Relaxed point defects in Ag2HgGeTeS3 (Cm)

Each is one defect in a periodic cell, named by the atoms that it adds and removes. Nearby atoms may have rearranged, and its site needn't be the most stable one. Unless it was free, the lattice is the bulk crystal's, which may come from another functional.

One Ag vacancy (Ag11Ge6Hg6S18Te6, charge -1), loosely relaxed in r2SCAN+rVV10:
47
Lattice="8.1907 -3.9781 -5.8568 -8.4065 3.9781 -5.9677 8.2986 7.9562 0.0555" pbc="T T T"
S 1.772 2.296 -10.569
S 6.099 6.184 -10.416
Hg 1.624 0.179 -9.12
Ge 1.741 3.98 -9.105
Ge 5.88 7.991 -9.074
Hg 5.83 4.034 -8.962
S 3.988 -0.002 -7.828
S -0.095 3.995 -7.83
S 4.038 7.957 -7.807
S 8.203 3.908 -7.741
Te -4.639 3.995 -7.406
Te 3.632 3.983 -7.317
Te 11.958 4.002 -7.282
Te 7.793 7.936 -7.32
Te -0.528 7.959 -7.342
Te 7.732 -0.27 -7.22
Ag 8.372 2.11 -6
Ag 0.071 10.354 -5.997
Ag 4.277 -1.58 -5.86
Ag 4.232 1.571 -5.892
Ag 12.521 1.617 -5.864
Ag 0.061 2.364 -5.912
Ag 0.079 5.578 -5.903
Ag 8.354 5.565 -5.868
Ag 4.219 6.36 -5.868
Ag 4.179 9.586 -5.889
Ag -4.139 6.332 -5.835
S 6.319 -2.231 -4.569
S -2.124 2.219 -4.552
S 2.064 1.797 -4.522
S 10.357 1.818 -4.467
S 6.227 2.181 -4.508
S -2.077 5.779 -4.5
S 6.205 5.761 -4.468
S 2.053 6.146 -4.473
S 10.353 6.177 -4.481
S 2.01 9.76 -4.513
Ge 1.813 0.008 -3.169
Ge 1.839 7.97 -3.161
Hg 5.938 -0.107 -3.137
Ge -2.306 3.986 -3.146
Ge 5.976 3.951 -3.14
Hg 1.705 3.984 -2.995
Hg 10.067 3.991 -3.037
Hg 6.077 7.976 -2.965
S 4.141 3.934 -1.875
S 0.07 0.167 -1.822
